Relaxed point defects in Mg10Sb2Te7 (C2)

Each is one defect in a periodic cell, named by the atoms that it adds and removes. Nearby atoms may have rearranged, and its site needn't be the most stable one. Unless it was free, the lattice is the bulk crystal's, which may come from another functional.

Mg in place of one Sb atom (Mg41Sb7Te28, charge +2, atomic moments summing to 0.3 μB), relaxed in r2SCAN+rVV10:
76
Lattice="-4.3564 9.7671 -8.721 -4.3564 -9.7671 -8.721 -14.5008 0 -0.0092" pbc="T T T"
Mg -17.262 -0.946 -15.724
Mg -9.565 1.706 -15.15
Te -14.643 -0.152 -14.588
Mg -12.293 -1.508 -13.753
Te -17.427 -3.139 -13.284
Mg -19.773 1.995 -13.303
Te -10.117 -0.044 -13.069
Te -17.4 3.319 -13.086
Mg -7.938 4.987 -12.465
Mg -15.297 1.594 -12.431
Mg -7.965 -1.688 -12.349
Mg -15.448 -5.044 -12.238
Te -13.23 -3.305 -11.757
Sb -20.299 -6.44 -11.679
Sb -13.121 3.275 -11.685
Te -20.291 -0.092 -11.617
Mg -10.92 1.719 -11.101
Mg -10.99 -4.906 -10.917
Mg -18.06 -1.639 -10.919
Mg -18.077 4.955 -10.897
Te -8.619 3.168 -10.273
Te -8.85 -3.235 -10.198
Sb -16.013 0.067 -10.191
Te -15.957 6.648 -10.178
Te -15.887 -6.692 -10.008
Mg -6.67 -8.058 -9.615
Mg -6.564 -4.747 -9.564
Mg -13.895 1.684 -9.569
Mg -13.778 5.007 -9.571
Mg -6.771 8.105 -9.558
Mg -14.011 -1.725 -9.549
Mg -6.374 1.479 -9.357
Mg -13.633 -8.504 -9.219
Te -4.498 -9.722 -8.732
Te -11.723 -6.501 -8.717
Te -4.387 -3.207 -8.749
Te -11.647 0.096 -8.708
Te -4.423 3.377 -8.743
Te -11.657 6.687 -8.725
Mg -9.457 4.945 -8.32
Mg -9.621 -8.22 -8.061
Mg -16.736 -4.8 -7.959
Mg -16.881 1.612 -8.021
Mg -16.513 8.224 -7.966
Mg -9.317 -1.717 -7.928
Mg -9.392 1.688 -7.917
Mg -16.526 -8.353 -7.696
Te -14.616 3.323 -7.354
Te -7.391 -6.501 -7.329
Te -14.528 -3.219 -7.282
Te -7.427 6.591 -7.264
Sb -7.333 0.069 -7.148
Mg -12.402 -4.868 -6.572
Mg -5.134 -1.591 -6.564
Mg -5.179 4.969 -6.573
Mg -12.426 1.83 -6.373
Mg -10.552 6.617 -5.996
Sb -2.984 -6.501 -5.857
Sb -10.204 3.519 -5.918
Te -17.44 6.578 -5.902
Te -10.222 -3.287 -5.833
Te -2.971 0.007 -5.839
Mg -8.027 -4.829 -5.055
Mg -15.295 -1.573 -5.133
Mg -15.311 4.953 -5.093
Mg -8.007 1.801 -4.989
Te -5.821 -3.262 -4.391
Te -13.071 -0.011 -4.408
Te -5.826 3.398 -4.39
Mg -3.669 1.729 -3.765
Mg -10.876 -1.599 -3.703
Te -15.921 -3.234 -2.929
Te -8.757 0.026 -2.93
Mg -6.526 -1.527 -2.303
Mg -13.795 1.676 -2.321
Sb -4.423 0.099 -1.559

Mg in place of one Sb atom (Mg41Sb7Te28, charge +4, atomic moments summing to 0.2 μB), relaxed in r2SCAN+rVV10:
76
Lattice="-4.3564 9.7671 -8.721 -4.3564 -9.7671 -8.721 -14.5008 0 -0.0092" pbc="T T T"
Mg -17.208 1.585 -15.562
Mg -16.384 -2.08 -15.211
Mg -9.511 1.668 -15.069
Te -14.784 0.1 -14.701
Mg -12.444 -1.626 -13.774
Mg -19.869 2.018 -13.382
Te -17.384 3.276 -13.241
Te -17.618 -3.195 -13.088
Te -10.273 -0.056 -13.057
Mg -15.44 -4.769 -12.486
Mg -15.229 1.645 -12.353
Mg -8.058 -1.594 -12.347
Mg -7.931 4.895 -12.324
Te -5.849 -0.016 -11.664
Te -13.154 -3.327 -11.646
Sb -13.064 3.249 -11.634
Te -20.217 6.42 -11.593
Mg -10.811 -4.745 -10.979
Mg -10.839 1.726 -11.008
Mg -18.135 -1.52 -10.853
Mg -18.069 4.809 -10.873
Te -15.889 -6.464 -10.159
Te -8.713 -3.235 -10.191
Sb -15.956 0.044 -10.206
Te -15.93 6.461 -10.2
Te -8.646 3.247 -10.035
Mg -6.535 -8.146 -9.567
Mg -6.469 -4.792 -9.548
Mg -13.939 -1.714 -9.499
Mg -13.819 1.635 -9.526
Mg -13.73 4.893 -9.477
Mg -6.73 7.926 -9.491
Mg -6.384 1.562 -9.412
Te -11.761 -6.467 -8.796
Te -4.374 -3.172 -8.752
Te -11.497 6.383 -8.762
Te -18.682 -9.662 -8.678
Te -11.583 0.041 -8.659
Te -4.338 3.302 -8.657
Mg -9.513 -8.123 -8.195
Mg -17.379 7.461 -8.159
Mg -16.698 -4.66 -8.008
Mg -16.779 1.53 -7.98
Mg -16.374 -8.047 -7.866
Mg -9.318 -1.793 -7.922
Mg -9.306 1.585 -7.795
Mg -9.382 4.867 -7.725
Sb -7.203 -0.119 -7.352
Te -7.315 -6.521 -7.335
Te -14.494 3.216 -7.256
Te -14.501 -3.166 -7.23
Te -7.231 6.533 -7.15
Mg -12.313 -4.682 -6.62
Mg -5.052 -1.682 -6.501
Mg -5.249 4.702 -6.388
Mg -12.329 1.663 -6.264
Sb -3.011 -6.4 -5.927
Te -10.106 -3.303 -5.751
Te -2.93 -0.041 -5.801
Te -3.073 6.374 -5.695
Sb -10.025 3.104 -5.527
Mg -15.332 4.829 -5.076
Mg -7.926 -4.894 -5.005
Mg -15.3 -1.623 -5.034
Mg -7.831 1.138 -5.006
Te -5.748 -3.312 -4.334
Te -13.05 -0.141 -4.317
Te -5.971 3.111 -4.196
Mg -3.621 1.616 -3.695
Mg -10.818 -1.622 -3.623
Sb -15.949 3.249 -2.923
Te -8.688 -0.125 -2.633
Mg -8.978 2.638 -2.528
Mg -13.691 1.739 -2.426
Mg -6.394 -1.675 -2.166
Sb -4.284 -0.013 -1.488

Mg in place of one Sb atom (Mg41Sb7Te28, charge -2, atomic moments summing to 0.2 μB), loosely relaxed in r2SCAN+rVV10:
76
Lattice="-4.3564 9.7671 -8.721 -4.3564 -9.7671 -8.721 -14.5008 0 -0.0092" pbc="T T T"
Sb -18.9 -0.077 -16.074
Mg -16.736 -1.596 -15.248
Mg -9.03 2.821 -14.741
Te -14.479 -0.053 -14.579
Mg -20.845 3.746 -13.983
Mg -12.194 -1.51 -13.85
Mg -19.343 1.373 -13.719
Te -9.976 0.142 -13.363
Te -17.388 -3.26 -13.073
Te -17.246 3.194 -13.092
Mg -8.556 4.812 -12.552
Mg -7.97 -1.574 -12.471
Mg -15.185 -4.843 -12.38
Mg -15.082 1.602 -12.437
Te -5.971 6.252 -11.782
Te -12.995 -3.202 -11.693
Te -20.249 -0.145 -11.575
Sb -12.926 3.261 -11.634
Mg -10.687 1.685 -11.193
Mg -10.908 -4.912 -10.971
Mg -18.173 4.795 -11.011
Mg -18.05 -1.67 -10.855
Te -15.97 -6.519 -10.259
Te -8.802 -3.2 -10.316
Te -16.006 6.429 -10.285
Sb -15.898 0.008 -10.21
Te -8.629 3.282 -10.053
Mg -6.59 -4.765 -9.581
Mg -13.787 1.65 -9.571
Mg -13.719 4.98 -9.562
Mg -6.575 7.944 -9.601
Mg -13.945 -1.824 -9.451
Mg -6.402 1.545 -9.466
Mg -6.443 -8.163 -9.35
Mg -13.828 -8.148 -9.432
Te -11.652 -6.493 -8.787
Te -11.573 0.028 -8.776
Te -18.835 3.278 -8.751
Te -4.479 -3.178 -8.705
Te -11.601 6.552 -8.682
Mg -9.536 -8.168 -8.025
Mg -17.189 -5.178 -7.987
Mg -9.273 -1.767 -7.988
Mg -16.776 1.528 -8.034
Mg -16.581 7.96 -8.028
Mg -9.383 1.685 -7.88
Mg -9.458 4.983 -7.845
Mg -16.846 -8.094 -7.41
Te -7.358 -6.392 -7.316
Te -14.722 -3.473 -7.344
Sb -7.286 0.027 -7.28
Te -14.538 3.258 -7.315
Te -7.189 6.518 -7.255
Mg -12.467 -4.955 -6.603
Mg -5.145 -1.573 -6.524
Mg -5.099 4.82 -6.532
Mg -12.362 1.676 -6.374
Te -10.295 -3.297 -5.896
Te -2.929 -0.035 -5.819
Sb -10.168 3.248 -5.762
Te -17.401 6.414 -5.836
Mg -15.359 -1.805 -5.185
Mg -8.078 -4.786 -5.045
Mg -7.978 1.592 -5.018
Mg -15.222 4.879 -4.946
Te -13.135 -0.2 -4.497
Te -5.798 3.22 -4.368
Te -6.081 -2.984 -4.299
Mg -10.886 -1.664 -3.686
Mg -3.613 1.609 -3.634
Te -8.8 0.002 -2.878
Sb -1.426 3.199 -2.857
Mg -13.699 1.562 -2.392
Mg -6.566 -1.443 -2.024
Sb -4.265 0.01 -1.42
Te -14.435 -0.185 -0.233

Te in place of one Sb atom (Mg100Sb19Te71, charge +1), relaxed in r2SCAN+rVV10:
190
Lattice="-17.3948 0 8.7072 0 -19.5342 0 1.4624 -9.7671 17.4374" pbc="T T T"
Te -0.001 -12.971 0.001
Sb -2.895 -9.743 1.472
Te -2.862 -3.251 1.488
Mg -0.755 -11.375 2.179
Mg -0.746 -4.924 2.193
Mg -0.794 -17.826 2.402
Sb -5.789 -6.507 2.929
Mg -3.685 -1.658 3.637
Mg -3.639 -14.605 3.699
Mg -3.592 -8.141 3.705
Te -1.454 -19.639 4.367
Te -8.696 -16.267 4.362
Te -1.442 -13.025 4.353
Te -8.697 -9.87 4.356
Te -1.439 -6.489 4.359
Mg -6.54 -17.907 5.005
Mg -6.502 -4.846 5.015
Mg -6.472 -11.418 5.08
Sb -4.349 -16.272 5.782
Te -11.565 -13.071 5.819
Te -4.329 -9.808 5.816
Te -4.319 -3.298 5.818
Te -11.577 -0.062 5.82
Mg -9.373 -8.057 6.34
Mg -2.131 -17.817 6.356
Mg -9.387 -14.687 6.519
Mg -2.139 -11.382 6.541
Mg -2.148 -4.925 6.529
Mg -9.355 -1.62 6.519
Te -0.021 -22.792 7.243
Sb -7.236 -19.511 7.239
Te -7.273 -13.024 7.237
Sb 0.006 -9.747 7.243
Te -14.435 -16.281 7.305
Te 0.063 -16.275 7.302
Te -7.2 -6.493 7.302
Mg -5.223 -21.287 7.935
Mg -12.16 -17.927 7.909
Mg -5.127 -17.874 7.875
Mg -5.017 -14.544 7.893
Mg -12.478 -11.509 7.92
Mg -12.386 -8.121 7.864
Mg -12.271 -4.81 7.89
Mg -4.942 -8.22 8.005
Te -17.368 -19.504 8.716
Te -2.889 -19.496 8.72
Te -10.146 -16.244 8.735
Te -2.892 -12.968 8.717
Te -10.141 -9.729 8.713
Te -17.383 -6.464 8.709
Te -2.895 -6.468 8.722
Te -10.166 -3.19 8.699
Mg -8.069 -17.988 9.416
Mg -15.349 -8.233 9.415
Mg -0.848 -8.224 9.429
Mg -0.553 -21.288 9.509
Mg -15.241 -17.801 9.52
Mg -15.259 -14.502 9.537
Mg -0.766 -14.545 9.542
Mg -7.798 -11.514 9.496
Mg -8.019 -4.781 9.537
Mg -15.166 -1.801 9.453
Mg -0.645 -17.878 9.564
Mg -7.897 -8.108 9.556
Te -13.081 -19.508 10.149
Te -5.839 -16.268 10.131
Te -13.095 -6.509 10.124
Te -5.776 -22.781 10.196
Te -13.01 -13.007 10.195
Sb -5.793 -9.741 10.193
Mg -10.813 -21.222 10.926
Mg -10.884 -14.651 10.909
Mg -3.648 -11.381 10.895
Mg -3.648 -4.917 10.911
Mg -3.655 -17.823 11.092
Mg -10.906 -8.063 11.085
Te -1.469 -22.833 11.625
Te -8.725 -19.557 11.609
Sb -15.947 -16.263 11.636
Te -8.708 -13.06 11.619
Te -15.958 -9.808 11.609
Te -1.457 -9.807 11.619
Sb -8.693 -6.501 11.646
Te -15.951 -3.281 11.623
Sb -1.434 -16.273 11.651
Mg 0.679 -11.422 12.346
Mg 0.72 -24.377 12.411
Mg -6.566 -21.186 12.352
Mg 0.764 -17.906 12.424
Mg -6.521 -14.608 12.417
Mg -13.813 -11.401 12.354
Mg -6.489 -8.137 12.423
Mg -13.779 -4.875 12.405
Mg -13.783 -17.839 12.487
Te -11.588 -16.274 13.044
Te -11.616 -22.777 13.078
Te -4.35 -19.633 13.073
Te -4.335 -13.02 13.077
Te -11.584 -9.868 13.075
Te -4.338 -6.492 13.08
Mg -9.403 -24.378 13.735
Mg -9.433 -17.906 13.748
Mg -2.147 -14.609 13.739
Mg -16.693 -8.144 13.722
Mg -2.191 -8.142 13.725
Mg -16.644 -21.189 13.812
Mg -2.122 -21.182 13.8
Mg -16.657 -14.59 13.76
Mg -9.358 -11.412 13.8
Sb 0.01 -26.04 14.512
Te -7.224 -22.826 14.527
Te -14.469 -19.59 14.503
Te 0.026 -19.574 14.533
Sb -7.244 -16.274 14.5
Te -14.454 -13.067 14.52
Te 0.051 -13.064 14.535
Te -7.214 -9.804 14.537
Sb -14.496 -6.508 14.498
Mg -5.018 -17.823 15.064
Mg -12.269 -8.056 15.058
Mg -5.043 -24.45 15.24
Mg -12.285 -14.688 15.235
Mg -12.274 -21.144 15.284
Mg -5.027 -11.386 15.255
Te -10.162 -13.027 15.941
Te -2.918 -22.787 15.953
Sb -10.136 -19.511 15.962
Te -2.835 -16.268 16.02
Sb -2.879 -9.74 15.964
Te -10.091 -6.497 16.02
Mg -0.788 -27.64 16.593
Mg -15.166 -24.319 16.608
Mg -0.672 -24.309 16.615
Mg -8.023 -17.876 16.599
Mg -7.909 -14.547 16.612
Mg -15.378 -11.519 16.643
Mg -0.899 -11.542 16.644
Mg -15.285 -8.114 16.587
Mg -8.12 -21.287 16.654
Mg -15.083 -17.992 16.714
Mg -0.582 -17.986 16.724
Mg -7.833 -8.219 16.723
Te -5.785 -26.001 17.435
Te -13.041 -22.74 17.434
Te -5.785 -19.497 17.434
Te -13.035 -16.243 17.418
Te -5.781 -12.969 17.431
Te -13.037 -9.728 17.427
Mg -3.743 -27.756 18.148
Mg -10.985 -17.985 18.149
Mg -3.444 -21.285 18.22
Mg -10.698 -11.521 18.204
Mg -10.906 -24.314 18.257
Mg -3.54 -17.877 18.276
Mg -3.656 -14.55 18.255
Mg -10.792 -8.114 18.269
Te -8.732 -16.267 18.846
Te -15.988 -6.503 18.839
Te -1.477 -26.041 18.851
Te -8.658 -22.788 18.915
Sb -15.93 -19.514 18.895
Te -15.907 -13.021 18.906
Sb -8.688 -9.749 18.908
Mg -6.535 -24.455 19.628
Mg -13.79 -21.151 19.614
Mg -13.789 -14.69 19.611
Mg -6.539 -11.383 19.604
Mg -6.549 -17.824 19.809
Mg -13.806 -8.053 19.79
Te -4.361 -22.832 20.336
Te -11.6 -19.578 20.331
Te -11.609 -13.07 20.322
Te -4.353 -9.809 20.334
Sb -11.58 -26.049 20.365
Mg -9.377 -27.676 21.131
Mg -9.455 -21.186 21.067
Mg -9.422 -14.615 21.125
Te -14.489 -22.793 21.795
Te -14.478 -16.257 21.784
Te -7.234 -13.026 21.785
Te -14.483 -9.873 21.776
Mg -12.284 -24.358 22.421
Mg -12.335 -17.911 22.438
Mg -12.265 -11.42 22.476
Sb -10.138 -16.276 23.214
Mg -15.171 -27.595 23.737
Mg -15.178 -14.691 23.95
Mg -15.181 -21.144 23.965
Sb -13.034 -19.515 24.666
Te -13.036 -13.007 24.662

Sb in place of one Te atom (Mg100Sb21Te69, charge -1), relaxed in r2SCAN+rVV10:
190
Lattice="-17.3948 0 8.7072 0 -19.5342 0 1.4624 -9.7671 17.4374" pbc="T T T"
Te 0 -12.977 0
Te 0 -6.464 -0.001
Sb 0 0 0.004
Sb -2.897 -9.745 1.474
Te -2.886 -3.261 1.47
Mg -0.752 -11.396 2.171
Mg -0.748 -4.893 2.193
Mg -0.742 -17.898 2.278
Sb -5.797 -6.51 2.928
Mg -3.644 -1.643 3.618
Mg -3.627 -14.619 3.676
Mg -3.594 -8.139 3.703
Te -1.447 -19.619 4.376
Te -8.697 -16.263 4.354
Te -1.45 -13.015 4.367
Te -8.697 -9.868 4.353
Te -1.446 -6.494 4.356
Te -8.697 -3.249 4.353
Mg -6.54 -17.911 5.001
Mg -6.505 -4.836 5.012
Mg -6.474 -11.416 5.079
Sb -4.352 -16.266 5.785
Te -11.568 -13.06 5.803
Te -4.331 -9.806 5.817
Te -4.319 -3.292 5.808
Te -11.589 -0.036 5.814
Mg -2.125 -17.817 6.339
Mg -9.377 -8.056 6.339
Mg -9.398 -14.689 6.52
Mg -2.137 -11.381 6.541
Mg -2.142 -4.913 6.521
Mg -9.403 -1.607 6.534
Te -0.017 -22.781 7.232
Sb -7.246 -19.512 7.237
Te -7.273 -13.018 7.233
Sb 0.005 -9.742 7.247
Te -14.442 -16.257 7.289
Te 0.053 -16.259 7.308
Te -7.194 -6.502 7.298
Mg -5.233 -21.285 7.926
Mg -5.14 -17.875 7.87
Mg -5.022 -14.55 7.895
Mg -12.488 -11.524 7.927
Mg -12.391 -8.112 7.868
Mg -12.273 -4.776 7.889
Mg -12.226 -17.981 8.017
Mg -4.939 -8.219 8.007
Te -2.898 -19.492 8.719
Te -10.142 -16.236 8.71
Te -2.897 -12.967 8.722
Te -10.142 -9.729 8.711
Te -2.89 -6.467 8.716
Te -10.136 -3.205 8.714
Mg -8.102 -17.992 9.422
Mg -15.351 -8.216 9.416
Mg -0.841 -8.223 9.441
Mg -15.177 -1.679 9.449
Mg -0.554 -21.283 9.494
Mg -15.228 -17.93 9.523
Mg -15.267 -14.583 9.53
Mg -0.765 -14.547 9.544
Mg -7.803 -11.518 9.499
Mg -8.014 -4.78 9.535
Mg -0.65 -17.874 9.556
Mg -7.897 -8.11 9.556
Te -5.846 -16.272 10.132
Te -13.087 -6.508 10.124
Te -5.762 -22.787 10.195
Sb -13.058 -19.53 10.177
Te -13.022 -13.016 10.192
Sb -5.792 -9.746 10.19
Mg -10.923 -21.131 10.878
Mg -10.901 -14.688 10.899
Mg -3.638 -11.376 10.905
Mg -3.637 -4.919 10.915
Mg -3.66 -17.824 11.087
Mg -10.909 -8.057 11.083
Te -1.464 -22.823 11.612
Te -8.705 -19.581 11.613
Sb -15.95 -16.281 11.644
Te -8.722 -13.064 11.615
Te -15.961 -9.807 11.605
Te -1.457 -9.801 11.628
Sb -8.686 -6.508 11.646
Te -15.952 -3.303 11.606
Sb -1.44 -16.276 11.653
Mg -6.563 -21.183 12.348
Mg -13.82 -11.421 12.344
Mg 0.714 -24.387 12.441
Mg -13.751 -17.906 12.375
Mg 0.76 -17.909 12.424
Mg -6.531 -14.607 12.411
Mg 0.691 -11.414 12.379
Mg -6.485 -8.141 12.425
Mg -13.782 -4.835 12.403
Te -11.582 -22.789 13.068
Te -4.339 -19.636 13.076
Te -11.59 -16.262 13.068
Te -4.35 -13.021 13.076
Te -11.593 -9.87 13.068
Te -4.34 -6.493 13.075
Mg -9.401 -24.375 13.733
Mg -9.445 -17.909 13.719
Mg -16.645 -14.619 13.704
Mg -2.15 -14.601 13.741
Mg -16.693 -8.142 13.72
Mg -16.623 -21.18 13.763
Mg -2.113 -21.188 13.8
Mg -9.369 -11.416 13.795
Mg -2.177 -8.135 13.769
Sb 0.023 -26.049 14.502
Te -7.211 -22.831 14.529
Te -14.474 -19.57 14.516
Te 0.029 -19.575 14.539
Sb -7.246 -16.275 14.499
Te -14.468 -13.056 14.532
Te 0.019 -13.069 14.537
Te -7.227 -9.813 14.53
Sb -14.492 -6.509 14.492
Mg -5.022 -17.824 15.06
Mg -12.272 -8.057 15.057
Mg -5.032 -24.455 15.243
Mg -12.294 -21.144 15.238
Mg -12.295 -14.687 15.228
Mg -5.009 -11.362 15.266
Te -10.17 -13.02 15.949
Te -2.912 -22.784 15.952
Sb -10.14 -19.512 15.955
Te -2.845 -16.275 16.02
Sb -2.875 -9.758 15.966
Te -10.087 -6.505 16.013
Mg -0.704 -27.697 16.625
Mg -15.168 -24.314 16.6
Mg -0.665 -24.349 16.612
Mg -8.128 -21.285 16.645
Mg -8.035 -17.877 16.589
Mg -7.917 -14.546 16.608
Mg -15.377 -11.516 16.65
Mg -15.282 -8.107 16.588
Mg -15.091 -17.992 16.702
Mg -0.581 -17.983 16.728
Mg -0.757 -11.444 16.695
Mg -7.83 -8.224 16.722
Te -5.791 -26.002 17.435
Te -13.035 -22.735 17.422
Te -5.79 -19.495 17.433
Te -13.042 -16.235 17.427
Te -5.795 -12.972 17.429
Te -13.033 -9.724 17.426
Mg -3.706 -27.745 18.127
Mg -10.993 -17.986 18.137
Mg -10.91 -24.317 18.249
Mg -3.443 -21.291 18.217
Mg -10.699 -11.518 18.218
Mg -3.541 -17.878 18.276
Mg -3.659 -14.543 18.255
Mg -10.792 -8.108 18.275
Te -8.738 -16.268 18.845
Te -15.985 -6.491 18.836
Te -1.49 -26.02 18.857
Te -8.659 -22.785 18.911
Sb -15.937 -19.51 18.897
Te -15.916 -13.015 18.912
Sb -8.686 -9.745 18.907
Mg -6.534 -24.455 19.625
Mg -13.794 -21.149 19.603
Mg -13.79 -14.681 19.621
Mg -6.529 -11.374 19.608
Mg -6.555 -17.823 19.804
Mg -13.807 -8.05 19.806
Te -4.365 -22.826 20.341
Te -11.601 -19.574 20.327
Te -11.613 -13.061 20.335
Te -4.343 -9.801 20.328
Sb -11.58 -26.033 20.36
Mg -9.392 -27.679 21.143
Mg -9.458 -21.184 21.065
Mg -9.427 -14.604 21.132
Te -14.482 -22.783 21.778
Te -14.487 -16.261 21.787
Te -14.484 -9.855 21.767
Mg -12.339 -17.907 22.441
Mg -12.306 -24.388 22.469
Mg -12.288 -11.412 22.525
Sb -10.135 -16.278 23.216
Mg -15.189 -27.673 23.87
Mg -15.185 -14.66 23.949
Mg -15.18 -21.164 23.973
Sb -13.035 -19.513 24.67
Te -13.046 -13.029 24.674
